Relaxed surfaces of BaMg10Ag2 (Fmmm)

Miller indices refer to the conventional cell with roughly a = 5.8 Å, b = 14.6 Å, c = 14.8 Å. A slab's termination, or an adsorbate's site, needn't be the most stable one. Unless it was free, the lattice is the bulk crystal's, which may come from another functional.

A (001) slab (4 Ag, 2 Ba and 20 Mg atoms), relaxed in r2SCAN with the first 11 atoms held:
26
Lattice="5.7651 0 0 2.8826 7.2497 0 0 0 28.8646" pbc="T T F"
Mg 2.883 1.551 11.813
Mg 5.765 5.698 11.813
Ba 0 0 13.559
Mg 1.441 3.625 13.559
Mg 4.324 3.625 13.559
Mg 2.883 1.551 15.305
Mg 5.765 5.698 15.305
Mg 5.765 2.48 16.247
Mg 2.883 4.77 16.247
Ag 1.441 0 17.262
Ag 4.324 0 17.262
Mg 5.765 1.613 8.026
Mg 2.883 5.637 8.026
Mg 2.883 2.452 8.857
Mg 5.765 4.798 8.857
Ag 1.438 0 9.885
Ag 4.328 0 9.885
Mg 5.765 2.519 10.92
Mg 2.883 4.73 10.92
Mg 2.883 2.427 18.298
Mg 5.765 4.823 18.298
Mg 5.765 1.549 19.18
Mg 2.883 5.701 19.18
Mg 1.441 3.625 20.893
Mg 4.324 3.625 20.893
Ba 2.883 0 21.146

A (001) slab (8 Ag, 4 Ba and 40 Mg atoms), relaxed in r2SCAN:
52
Lattice="5.7651 0 0 0 14.4995 0 0 0 30.6107" pbc="T T F"
Ba 0 14.401 7.816
Mg 1.437 3.558 8.322
Mg 4.328 3.558 8.322
Mg 2.883 1.245 9.644
Mg 0 5.947 9.649
Mg 2.883 12.69 9.712
Mg 0 9.08 9.857
Mg 2.883 5.152 10.538
Mg 0 2.195 10.661
Mg 2.883 9.661 10.714
Mg 0 12.067 10.712
Ag 1.414 7.375 11.716
Ag 4.351 7.375 11.716
Ag 1.454 14.388 11.707
Ag 4.311 14.388 11.707
Mg 2.883 2.537 12.449
Mg 0 4.747 12.489
Mg 2.883 11.965 12.728
Mg 0 9.828 12.797
Mg 2.883 5.75 13.545
Mg 0 1.515 13.589
Mg 2.883 8.847 13.707
Mg 0 12.924 13.693
Mg 1.439 3.644 15.172
Mg 4.326 3.644 15.172
Ba 2.883 0.01 15.298
Ba 0 7.26 15.312
Mg 1.444 10.894 15.439
Mg 4.321 10.894 15.439
Mg 0 1.597 16.903
Mg 2.883 5.674 16.918
Mg 2.883 8.764 17.021
Mg 0 12.999 17.065
Mg 2.883 2.578 17.814
Mg 0 4.716 17.883
Mg 2.883 11.997 18.122
Mg 0 9.786 18.161
Ag 1.468 0.126 18.894
Ag 4.297 0.126 18.894
Ag 1.428 7.139 18.904
Ag 4.337 7.139 18.904
Mg 0 2.411 19.897
Mg 2.883 4.817 19.898
Mg 2.883 9.445 19.95
Mg 0 12.402 20.073
Mg 2.883 1.83 20.753
Mg 0 5.44 20.899
Mg 0 8.494 20.966
Mg 2.883 13.196 20.962
Mg 1.445 10.808 22.289
Mg 4.32 10.808 22.289
Ba 2.883 7.151 22.795

A (011) slab (4 Ag, 2 Ba and 20 Mg atoms), relaxed in r2SCAN with the first 12 atoms held:
26
Lattice="5.7651 0 0 0 10.3633 0 0 0 24.7456" pbc="T T F"
Mg 2.883 0.058 10.343
Mg 1.441 2.756 10.603
Mg 4.324 2.756 10.603
Ag 1.441 7.937 10.603
Ag 4.324 7.937 10.603
Mg 0 5.454 10.863
Mg 0 0.034 11.665
Mg 0 7.625 13.08
Mg 2.883 8.947 13.085
Ba 2.883 5.292 13.193
Mg 2.883 1.636 13.302
Mg 0 2.959 13.306
Ba 0 0.29 7.777
Mg 2.883 2.654 7.902
Mg 0 3.971 8.099
Mg 2.883 8.263 8.127
Mg 0 7.049 8.279
Mg 2.883 5.476 9.384
Mg 0 0.201 14.863
Ag 1.464 2.69 15.601
Ag 4.301 2.69 15.601
Mg 0 5.149 15.585
Mg 1.461 7.858 15.807
Mg 4.304 7.858 15.807
Mg 2.883 0.266 16.117
Mg 2.883 4.957 16.637

A (111) slab (6 Ag, 3 Ba and 30 Mg atoms), relaxed in r2SCAN with the first 15 atoms held:
39
Lattice="7.8018 0 0 1.065 7.8749 0 0 0 30.5234" pbc="T T F"
Mg 8.49 7.339 12.548
Mg 4.434 4.038 12.938
Mg 3.572 6.949 13.626
Mg 4.966 0.911 13.681
Mg 7.425 2.748 13.736
Ag 1.598 4.849 13.681
Mg 6.563 5.659 14.424
Mg 2.507 2.358 14.814
Mg 3.369 5.036 16.147
Ba 0 0 16.2
Mg 3.901 0 16.2
Ag 0.533 3.937 16.2
Mg 5.498 2.839 16.252
Mg 6.36 5.517 17.586
Mg 2.304 2.216 17.976
Mg 6.556 5.824 8.245
Mg 7.287 2.794 8.548
Mg 4.718 0.954 8.57
Mg 1.791 4.784 8.637
Ag 3.913 6.782 8.93
Mg 8.724 7.562 9.41
Mg 4.628 4.093 9.701
Ba 2.154 1.83 11.097
Mg 6.083 1.856 11.126
Mg 7.645 4.646 11.245
Ag 2.667 5.722 11.191
Mg 5.55 6.827 11.226
Mg 5.311 0.792 18.72
Ag 7.253 2.976 18.657
Mg 1.362 5.17 18.716
Mg 3.861 6.87 18.728
Mg 4.46 3.854 19.339
Mg 0.314 0.435 19.911
Mg 3.24 0.993 20.936
Mg 1.124 3.178 21.015
Ag 6.01 2.092 21.053
Mg 2.795 5.928 21.369
Ba 6.658 6.082 21.531
Mg 4.032 3.441 22.404

A (113) slab (12 Ag, 6 Ba and 60 Mg atoms), relaxed in r2SCAN:
78
Lattice="11.8589 0 0 -5.7976 14.3782 0 0 0 26.6912" pbc="T T F"
Mg 6.321 8.824 8.032
Ag 8.711 1.546 8.3
Mg -0.798 5.898 8.692
Mg 2.265 13.239 8.653
Mg 6.838 5.97 8.781
Mg -2.692 8.443 8.934
Mg -1.861 13.157 8.882
Mg 5.963 1.23 8.979
Ba 6.057 14.312 9.294
Ba 3.07 7.118 9.368
Mg 1.622 3.538 9.522
Mg 4.623 10.76 9.534
Mg 4.66 3.819 9.637
Mg -4.097 11.03 9.551
Mg 10.351 3.248 9.881
Mg 1.519 10.554 9.899
Ag 7.496 3.526 9.978
Ag -1.266 10.697 10.097
Mg -0.237 8.178 10.655
Mg 8.504 0.99 10.883
Mg 8.897 6.086 10.916
Mg 3.23 1.117 11.015
Mg 0.151 13.318 10.992
Mg 6.219 8.261 11.109
Mg 0.176 5.265 11.516
Mg 3.24 12.465 11.536
Ag 6.064 5.357 11.617
Ag -2.773 12.581 11.589
Mg 5.818 2.344 12.11
Mg -3.036 9.53 12.067
Mg 6.265 11.808 12.236
Mg 0.683 2.378 12.273
Mg 3.223 4.615 12.269
Mg 3.7 9.584 12.312
Mg 10.651 0.116 13.066
Mg 1.8 7.289 13.076
Ba 9.056 3.493 13.346
Mg -1.306 7.129 13.252
Ag 4.621 7.078 13.344
Ba 0.228 10.682 13.346
Ag -4.165 14.286 13.347
Mg 1.762 14.236 13.439
Mg 7.462 6.87 13.626
Mg -1.344 14.075 13.615
Mg 3.031 2.371 14.423
Mg 5.571 4.608 14.418
Mg -3.244 11.781 14.379
Mg 6.05 9.556 14.455
Mg 0.435 4.642 14.582
Mg 3.492 11.835 14.624
Ag 0.189 1.629 15.074
Ag 3.229 8.783 15.103
Mg 6.077 1.722 15.176
Mg -2.784 8.899 15.156
Mg 6.096 13.103 15.582
Mg 3.024 5.869 15.676
Mg 0.305 8.047 15.699
Mg 9.216 0.9 15.775
Mg -2.25 5.996 15.808
Mg 0.693 13.187 16.036
Ag 1.722 10.667 16.595
Ag -1.243 3.46 16.714
Mg 7.762 3.738 16.81
Mg -1.063 10.811 16.792
Mg 1.593 3.167 17.054
Mg 4.553 10.335 17.141
Mg 4.632 3.448 17.169
Mg -4.167 10.605 17.157
Ba -2.614 14.247 17.323
Ba 6.258 7.052 17.398
Mg 0.291 5.756 17.712
Mg 2.316 8.207 17.809
Mg 3.148 12.922 17.757
Mg 11.275 1.016 17.911
Mg 7.052 1.088 17.999
Mg -1.809 8.125 18.038
Ag 9.402 5.441 18.391
Mg 5.994 12.54 18.659

A (101) slab (16 Ag, 8 Ba and 80 Mg atoms), relaxed in r2SCAN:
104
Lattice="7.9466 0 0 0 28.9989 0 0 0 26.5449" pbc="T T F"
Ba 6.934 21.767 7.675
Ag 2.791 21.764 8.167
Ag 3.141 0.022 8.397
Mg 0.857 1.651 8.582
Mg 0.868 12.877 8.634
Mg 0.859 16.093 8.611
Mg 0.85 27.377 8.554
Mg 1.468 19.29 9.037
Mg 1.431 9.672 9.148
Mg 6.558 18.091 9.088
Mg 1.476 24.235 9.072
Mg 6.547 25.429 9.088
Mg 6.526 3.54 9.154
Mg 1.447 4.794 9.17
Mg 6.526 10.943 9.164
Mg 3.454 2.619 9.766
Mg 3.436 26.423 9.778
Mg 3.388 11.799 9.873
Mg 3.374 17.155 9.873
Mg 4.355 20.187 9.876
Mg 4.355 23.324 9.894
Mg 4.346 5.692 9.965
Mg 4.351 8.783 9.958
Ba 5.865 14.499 10.334
Ba 5.948 -0.003 10.42
Ag 2.134 14.489 10.498
Ag 2.051 7.241 10.599
Ag 1.812 0.013 10.772
Ag 1.94 21.756 10.774
Mg 7.448 5.739 11.184
Mg 7.447 8.732 11.172
Mg 7.461 20.227 11.166
Mg 7.452 23.286 11.177
Mg 0.43 12.014 11.633
Mg 0.435 16.976 11.59
Mg 0.437 26.509 11.627
Mg 0.426 2.492 11.672
Mg 5.399 3.618 11.931
Mg 5.408 10.847 11.935
Mg 5.413 18.12 11.882
Mg 5.4 25.405 11.882
Mg 2.304 19.263 12.322
Mg 2.315 24.239 12.324
Mg 2.299 4.763 12.354
Mg 2.286 9.727 12.359
Mg 3.229 1.543 12.715
Mg 3.237 12.966 12.675
Mg 3.253 16.006 12.675
Mg 3.244 27.485 12.721
Ag 0.828 14.502 13.116
Ag 0.897 7.246 13.211
Ba 4.814 21.746 13.242
Ba 4.806 7.246 13.302
Ag 0.775 21.745 13.333
Ag 0.845 0.003 13.429
Mg 6.376 12.986 13.824
Mg 6.39 16.042 13.83
Mg 6.367 1.507 13.87
Mg 6.382 27.465 13.87
Mg 7.316 4.763 14.223
Mg 7.305 9.739 14.221
Mg 7.32 19.263 14.191
Mg 7.333 24.226 14.186
Mg 4.22 18.118 14.614
Mg 4.211 25.347 14.61
Mg 4.207 3.621 14.663
Mg 4.219 10.905 14.663
Mg 1.236 12.01 14.918
Mg 1.246 16.992 14.873
Mg 1.243 26.513 14.912
Mg 1.238 2.477 14.955
Mg 2.159 5.727 15.379
Mg 2.167 8.786 15.368
Mg 2.171 20.239 15.36
Mg 2.173 23.232 15.372
Ag 7.679 7.257 15.771
Ag 7.807 14.512 15.772
Ag 7.568 21.74 15.946
Ag 7.485 28.988 16.047
Ba 3.672 14.497 16.125
Ba 3.755 -0.001 16.211
Mg 5.273 20.191 16.58
Mg 5.269 23.283 16.587
Mg 6.245 2.656 16.671
Mg 5.265 5.687 16.669
Mg 5.264 8.825 16.651
Mg 6.231 26.299 16.671
Mg 6.184 11.923 16.767
Mg 6.166 17.118 16.779
Mg 3.094 18.04 17.39
Mg 0.226 19.294 17.375
Mg 0.242 24.172 17.397
Mg 3.093 25.442 17.381
Mg 3.062 3.591 17.457
Mg 0.205 4.79 17.508
Mg 0.197 9.736 17.473
Mg 3.073 10.929 17.456
Mg 0.814 1.593 17.934
Mg 0.805 27.376 17.911
Mg 0.823 12.877 17.99
Mg 0.815 16.151 17.963
Ag 6.478 14.521 18.148
Ag 6.829 7.265 18.378
Ba 2.686 7.268 18.87

A (100) slab (8 Ag, 4 Ba and 40 Mg atoms), relaxed in r2SCAN:
52
Lattice="10.3633 0 0 0.22 10.3609 0 0 0 27.3302" pbc="T T F"
Mg 2.882 7.659 7.931
Ag 7.756 7.581 8.304
Ba 5.301 5.055 9.04
Mg 10.45 8.074 9.238
Mg 2.333 0.118 9.298
Mg 0.162 2.4 9.344
Mg 8.206 10.286 9.278
Mg 5.431 8.77 9.429
Mg 1.614 5.169 9.557
Mg 9.015 5.331 9.596
Mg 5.121 1.353 9.728
Ag 2.676 2.628 10.637
Mg 7.789 2.653 10.56
Mg 2.753 7.807 10.835
Ag 8.042 7.878 10.977
Ba 10.359 0.021 12.125
Mg 5.147 2.94 12.224
Mg 0.18 3.702 12.239
Mg 3.038 5.088 12.217
Mg 7.54 5.284 12.228
Mg 5.441 7.473 12.24
Mg 3.657 0.111 12.294
Mg 10.411 6.726 12.294
Mg 6.906 10.272 12.278
Ag 2.594 2.567 13.545
Mg 7.851 2.567 13.551
Mg 2.779 7.748 13.779
Ag 7.886 7.748 13.786
Mg 5.12 1.545 15.036
Mg 8.949 5.292 15.037
Mg 2.248 0.103 15.102
Mg 0.149 2.292 15.09
Mg 1.615 5.092 15.053
Mg 10.438 8.12 15.106
Mg 5.472 8.882 15.091
Mg 8.33 10.269 15.113
Ba 5.288 5.202 15.205
Ag 2.751 2.698 16.353
Mg 7.824 2.627 16.495
Ag 7.968 7.808 16.694
Mg 2.717 7.834 16.77
Mg 10.413 6.534 17.602
Mg 3.723 0.151 17.735
Mg 6.906 10.35 17.773
Mg 0.139 3.589 17.901
Mg 7.625 5.298 18.032
Mg 5.453 7.58 17.986
Mg 5.159 2.894 18.092
Mg 2.914 5.105 18.053
Ba 0.229 10.235 18.29
Ag 2.465 2.401 19.027
Mg 7.954 2.478 19.399

A (021) slab (16 Ag, 8 Ba and 80 Mg atoms), relaxed in r2SCAN:
104
Lattice="5.7651 0 0 0 32.9796 0 0 0 28.823" pbc="T T F"
Ag 1.436 3.454 8.322
Ag 4.329 3.454 8.322
Mg 0 5.835 8.426
Mg 2.883 22.152 8.74
Mg 2.883 12.96 8.802
Mg 0 29.363 8.834
Mg 0 14.204 8.95
Mg 2.883 30.586 8.957
Ba 0 0.089 9.125
Ba 2.883 16.622 9.305
Mg 1.419 8.35 9.408
Mg 4.347 8.35 9.408
Mg 0 11.241 9.435
Mg 1.461 24.726 9.547
Mg 4.304 24.726 9.547
Mg 2.883 27.629 9.491
Mg 2.883 5.532 9.625
Mg 0 21.983 9.836
Mg 2.883 2.134 10.209
Mg 0 18.91 10.208
Mg 0 3.5 10.716
Mg 2.883 10.662 10.733
Mg 2.883 20.023 10.842
Mg 0 27.083 10.793
Ag 1.435 13.162 11.28
Ag 4.33 13.162 11.28
Ag 1.449 29.584 11.3
Ag 4.316 29.584 11.3
Mg 0 15.646 11.623
Mg 2.883 32.082 11.597
Mg 0 6.374 11.702
Mg 2.883 22.853 11.918
Mg 2.883 7.628 12.058
Mg 0 24.106 12.226
Mg 2.883 4.516 12.559
Ba 0 9.884 12.73
Mg 0 21.037 12.738
Mg 1.441 1.547 12.756
Mg 4.324 1.547 12.756
Mg 1.441 18.082 12.778
Mg 4.324 18.082 12.778
Ba 2.883 26.348 12.832
Mg 2.883 15.185 12.902
Mg 0 31.65 12.872
Mg 2.883 12.092 13.473
Mg 0 28.566 13.507
Mg 0 4.054 13.864
Mg 0 13.355 13.882
Mg 2.883 29.844 13.893
Mg 2.883 20.532 14.009
Ag 1.442 6.507 14.309
Ag 4.323 6.507 14.309
Ag 1.442 23.008 14.514
Ag 4.323 23.008 14.514
Mg 2.883 8.984 14.814
Mg 0 16.16 14.941
Mg 2.883 32.651 14.93
Mg 0 25.462 14.959
Mg 0 0.95 15.316
Mg 2.883 17.424 15.35
Mg 2.883 14.33 15.921
Ba 2.883 3.168 15.991
Mg 1.441 11.434 16.045
Mg 4.324 11.434 16.045
Mg 0 30.846 15.951
Mg 0 8.479 16.085
Ba 0 19.631 16.093
Mg 1.441 27.969 16.067
Mg 4.324 27.969 16.067
Mg 2.883 24.999 16.264
Mg 0 5.409 16.597
Mg 2.883 21.888 16.765
Mg 2.883 6.662 16.905
Mg 0 23.142 17.121
Mg 0 13.87 17.2
Mg 2.883 30.413 17.226
Ag 1.435 16.353 17.543
Ag 4.33 16.353 17.543
Ag 1.449 32.911 17.523
Ag 4.316 32.911 17.523
Mg 0 2.433 18.03
Mg 2.883 9.493 17.981
Mg 2.883 18.854 18.09
Mg 0 26.016 18.107
Mg 0 10.606 18.615
Mg 2.883 27.382 18.614
Mg 0 7.532 18.987
Mg 2.883 23.984 19.198
Mg 2.883 1.887 19.332
Mg 1.461 4.79 19.276
Mg 4.304 4.79 19.276
Mg 0 18.275 19.388
Mg 1.419 21.165 19.415
Mg 4.347 21.165 19.415
Ba 2.883 12.894 19.518
Ba 0 29.427 19.698
Mg 0 15.312 19.873
Mg 2.883 31.909 19.866
Mg 0 0.153 19.989
Mg 2.883 16.555 20.021
Mg 2.883 7.364 20.083
Mg 0 23.681 20.397
Ag 1.436 26.062 20.501
Ag 4.329 26.062 20.501

A (110) slab (16 Ag, 8 Ba and 80 Mg atoms), relaxed in r2SCAN:
104
Lattice="7.8018 0 0 0 29.6213 0 0 0 26.5144" pbc="T T F"
Ba 0.034 0.054 7.819
Mg 3.849 0.058 7.961
Mg 4.151 7.3 8.007
Mg 1.623 9.073 8.497
Mg 1.664 20.485 8.484
Mg 1.65 24.157 8.54
Mg 1.621 5.525 8.564
Mg 2.305 17.559 9.044
Mg 2.312 11.976 9.096
Mg 2.377 2.64 9.223
Mg 2.367 27.065 9.156
Ag 7.478 10.861 9.437
Ag 7.461 18.705 9.394
Ag 7.5 25.996 9.446
Ag 7.512 3.687 9.495
Mg 4.56 10.026 9.674
Mg 4.525 19.454 9.707
Mg 4.572 4.678 9.786
Mg 5.377 13.003 9.792
Mg 5.394 16.525 9.759
Mg 4.525 25.076 9.828
Mg 5.383 1.743 10.021
Mg 5.395 27.963 9.989
Mg 2.939 14.782 10.264
Mg 3.063 22.284 10.35
Ba 6.818 22.275 10.322
Ba 6.852 7.348 10.547
Mg 2.889 7.355 10.663
Mg 2.893 0.023 10.767
Mg 0.366 13.139 11.027
Mg 0.379 16.453 11.016
Mg 0.37 1.658 11.305
Mg 0.385 27.991 11.285
Mg 1.293 19.545 11.543
Mg 1.289 10.051 11.635
Mg 1.294 24.941 11.597
Mg 1.29 4.707 11.692
Ag 6.208 11.125 11.904
Ag 6.209 18.441 11.869
Ag 6.231 3.696 12.027
Ag 6.233 25.98 11.99
Mg 3.396 12.134 12.236
Mg 3.391 17.473 12.223
Mg 3.392 26.968 12.439
Mg 3.396 2.671 12.456
Mg 4.25 20.505 12.576
Mg 4.254 9.133 12.702
Mg 4.27 23.925 12.66
Mg 4.273 5.682 12.782
Mg 1.834 14.806 13.046
Ba 5.678 14.811 13.131
Mg 1.763 22.223 13.084
Ba 5.665 0 13.383
Mg 1.779 7.412 13.43
Mg 1.708 29.617 13.468
Mg 7.071 20.493 13.733
Mg 7.09 23.944 13.812
Mg 7.093 5.695 13.938
Mg 7.073 9.114 13.855
Mg 0.149 12.157 14.076
Mg 0.146 17.482 14.058
Mg 0.151 2.662 14.291
Mg 0.146 26.945 14.279
Ag 5.11 11.169 14.524
Ag 5.113 18.506 14.488
Ag 5.134 3.631 14.645
Ag 5.136 25.936 14.61
Mg 2.252 19.517 14.823
Mg 2.247 10.131 14.917
Mg 2.252 24.862 14.879
Mg 2.248 4.734 14.972
Mg 3.156 13.181 15.23
Mg 3.172 16.469 15.21
Mg 3.163 1.642 15.498
Mg 3.176 27.95 15.487
Mg 0.648 14.833 15.748
Mg 0.652 22.166 15.851
Ba 4.492 22.158 15.968
Mg 0.479 7.473 16.165
Ba 4.526 7.464 16.193
Mg 0.602 29.593 16.251
Mg 5.948 13.153 16.525
Mg 5.961 16.554 16.494
Mg 6.818 10.265 16.686
Mg 6.772 19.489 16.728
Mg 5.966 27.813 16.722
Mg 5.949 1.714 16.755
Mg 6.818 4.644 16.807
Mg 6.783 24.836 16.84
Ag 3.832 18.498 17.02
Ag 3.882 3.894 17.12
Ag 3.844 11.186 17.068
Ag 3.866 25.671 17.077
Mg 1.165 17.451 17.291
Mg 1.174 12.254 17.359
Mg 1.229 26.787 17.418
Mg 1.237 2.749 17.471
Mg 1.878 5.675 18.031
Mg 1.891 9.346 17.974
Mg 1.921 20.335 17.951
Mg 1.919 23.883 18.018
Mg 7.193 22.11 18.507
Mg 7.495 14.869 18.553
Ba 3.507 14.865 18.695

A (133) slab (16 Ag, 8 Ba and 80 Mg atoms), relaxed in r2SCAN:
104
Lattice="10.3633 0 0 -0.22 20.1613 0 0 0 27.6508" pbc="T T F"
Mg 2.635 2.238 8.014
Mg 7.558 7.321 8.213
Mg 2.232 17.426 8.193
Ag 7.722 2.427 8.333
Mg 10.244 3.695 8.757
Mg 4.897 13.933 8.954
Ba 9.973 20.094 9.071
Ba 5.003 10.014 9.175
Mg 2.592 4.976 9.292
Mg -0.063 6.947 9.344
Mg 7.678 15.071 9.291
Mg 4.98 17.131 9.311
Mg 6.465 0.209 9.554
Mg 5.27 3.287 9.562
Ag 7.866 4.985 9.634
Mg 0.024 13.403 9.621
Mg 8.647 9.853 9.706
Mg 1.219 10.156 9.657
Ag 2.501 15.095 9.663
Mg 3.266 19.979 9.677
Mg -0.037 16.413 9.913
Mg 5.291 6.31 9.958
Mg 2.625 7.497 10.748
Mg 2.779 12.54 10.691
Mg 7.657 17.612 10.733
Mg 7.419 12.448 10.786
Mg 8.14 2.487 10.935
Mg 2.281 2.35 10.988
Ag 2.391 17.589 11.034
Ag 7.713 7.456 11.051
Mg 4.936 18.682 11.947
Mg 10.253 8.528 12.01
Mg 5.092 1.71 12.234
Mg 10.162 11.748 12.173
Ba 0.011 4.922 12.318
Mg 2.606 9.962 12.339
Ba 5.07 15.012 12.273
Mg 1.397 15.079 12.333
Mg 3.662 4.821 12.415
Mg 6.692 4.936 12.354
Ag 7.714 9.98 12.405
Mg 8.719 14.921 12.371
Mg 7.628 20.041 12.368
Mg 5.265 8.225 12.5
Mg -0.04 18.292 12.483
Ag 2.434 20.052 12.469
Mg 5.264 11.376 12.768
Mg 0.154 1.249 12.865
Mg 2.539 12.491 13.729
Mg 2.363 7.336 13.803
Mg 8 7.501 13.848
Ag 7.729 12.479 13.753
Mg 7.397 17.422 13.802
Mg 2.746 17.576 13.849
Mg 7.824 2.346 13.922
Ag 2.634 2.358 13.898
Mg 10.209 13.588 14.786
Mg 5.099 3.461 14.883
Ag 2.649 4.857 15.245
Mg 5.098 6.612 15.15
Mg 6.701 10.015 15.235
Ag 7.71 14.946 15.181
Mg -0.18 16.706 15.168
Mg 7.758 4.875 15.312
Ba -0.011 9.915 15.333
Mg 3.671 9.9 15.296
Mg 2.515 14.957 15.283
Mg 8.746 19.919 15.317
Mg 1.424 20.077 15.28
Mg 5.272 13.127 15.417
Ba 5.073 19.986 15.378
Mg 0.202 3.089 15.478
Mg 0.11 6.309 15.64
Mg 5.207 16.316 15.704
Ag 2.651 7.381 16.599
Ag 7.753 17.409 16.617
Mg 2.223 12.35 16.715
Mg 8.082 12.487 16.663
Mg 2.945 2.389 16.865
Mg 7.738 7.34 16.903
Mg 2.486 17.386 16.918
Mg 7.584 2.296 16.96
Mg 5.072 8.527 17.693
Mg -0.183 18.585 17.738
Mg 1.716 4.984 17.945
Mg 10.339 1.434 18.03
Mg 9.145 4.68 17.994
Ag 2.497 9.851 18.017
Mg 6.877 15.019 17.973
Ag 7.642 19.903 17.988
Mg 5.093 11.55 18.089
Mg 3.898 14.628 18.097
Mg 0.063 7.889 18.306
Mg 5.163 17.867 18.34
Mg 7.771 9.86 18.359
Mg 2.465 19.927 18.359
Ba 5.361 4.823 18.476
Ba 0.17 14.904 18.58
Mg 5.466 0.904 18.697
Mg 0.119 11.142 18.894
Ag 2.642 12.41 19.317
Mg 2.805 7.515 19.438
Mg 7.912 17.572 19.458
Mg 7.729 12.599 19.637

A (012) slab (16 Ag, 8 Ba and 80 Mg atoms), relaxed in r2SCAN:
104
Lattice="5.7651 0 0 0 32.5621 0 0 0 28.99" pbc="T T F"
Mg 1.431 28.938 8.16
Mg 4.334 28.938 8.16
Mg 0 26.195 8.3
Mg 0 3.823 8.546
Mg 2.883 19.722 8.52
Mg 2.883 2.582 8.668
Mg 0 18.471 8.703
Mg 2.883 10.374 8.915
Ba 0 0.076 9.194
Mg 0 21.599 9.227
Ba 2.883 16.073 9.286
Mg 2.883 5.653 9.372
Mg 2.883 26.624 9.529
Ag 1.39 24.164 9.696
Ag 4.375 24.164 9.696
Mg 0 10.69 9.935
Ag 1.471 8.188 9.989
Ag 4.294 8.188 9.989
Mg 2.883 30.463 10.336
Mg 0 13.831 10.477
Mg 2.883 21.97 10.568
Mg 0 5.925 10.728
Mg 0 29.304 10.876
Mg 2.883 12.787 11.024
Mg 1.441 3.238 11.292
Mg 4.325 3.238 11.292
Mg 1.438 19.33 11.271
Mg 4.327 19.33 11.271
Mg 0 26.23 11.403
Mg 2.883 0.61 11.717
Mg 0 16.672 11.673
Mg 2.883 9.899 11.938
Mg 2.883 24.784 11.95
Mg 0 8.615 12.321
Mg 2.883 28.177 12.366
Ba 0 22.651 12.725
Mg 0 11.847 12.803
Ag 1.453 30.913 12.798
Ag 4.312 30.913 12.798
Ag 1.442 14.522 12.921
Ag 4.323 14.522 12.921
Mg 0 0.971 13.006
Ba 2.883 6.422 12.96
Mg 2.883 17.158 13.039
Mg 2.883 20.522 13.655
Mg 0 4.266 13.767
Mg 0 28.633 13.817
Mg 2.883 12.306 14.087
Mg 2.883 3.011 14.173
Mg 0 19.301 14.162
Mg 1.441 25.987 14.256
Mg 4.324 25.987 14.256
Mg 1.441 9.663 14.734
Mg 4.324 9.663 14.734
Mg 2.883 0.077 14.817
Mg 0 16.349 14.828
Mg 2.883 23.344 14.903
Mg 0 7.018 15.173
Mg 0 31.384 15.223
Mg 2.883 15.128 15.335
Mg 0 2.117 15.984
Mg 2.883 18.492 15.951
Ba 2.883 29.228 16.03
Ag 1.442 21.129 16.069
Ag 4.323 21.129 16.069
Ag 1.453 4.738 16.192
Ag 4.312 4.738 16.192
Mg 0 23.804 16.187
Ba 0 12.999 16.265
Mg 2.883 7.474 16.624
Mg 0 27.035 16.669
Mg 2.883 10.867 17.04
Mg 2.883 25.751 17.052
Mg 2.883 2.479 17.272
Mg 0 18.979 17.317
Mg 0 9.42 17.587
Mg 1.438 16.32 17.719
Mg 4.327 16.32 17.719
Mg 1.441 32.412 17.698
Mg 4.325 32.412 17.698
Mg 2.883 22.863 17.966
Mg 0 6.347 18.114
Mg 0 29.725 18.262
Mg 2.883 13.68 18.422
Mg 0 21.819 18.513
Mg 2.883 5.188 18.654
Ag 1.471 27.463 19.001
Ag 4.294 27.463 19.001
Mg 0 24.96 19.055
Ag 1.39 11.486 19.294
Ag 4.375 11.486 19.294
Mg 2.883 9.026 19.461
Mg 2.883 29.997 19.618
Ba 2.883 19.577 19.704
Ba 0 3.012 19.796
Mg 0 14.052 19.763
Mg 2.883 25.276 20.075
Mg 2.883 0.506 20.322
Mg 0 17.179 20.287
Mg 0 31.827 20.443
Mg 2.883 15.928 20.47
Mg 0 9.456 20.69
Mg 1.431 6.712 20.83
Mg 4.334 6.712 20.83
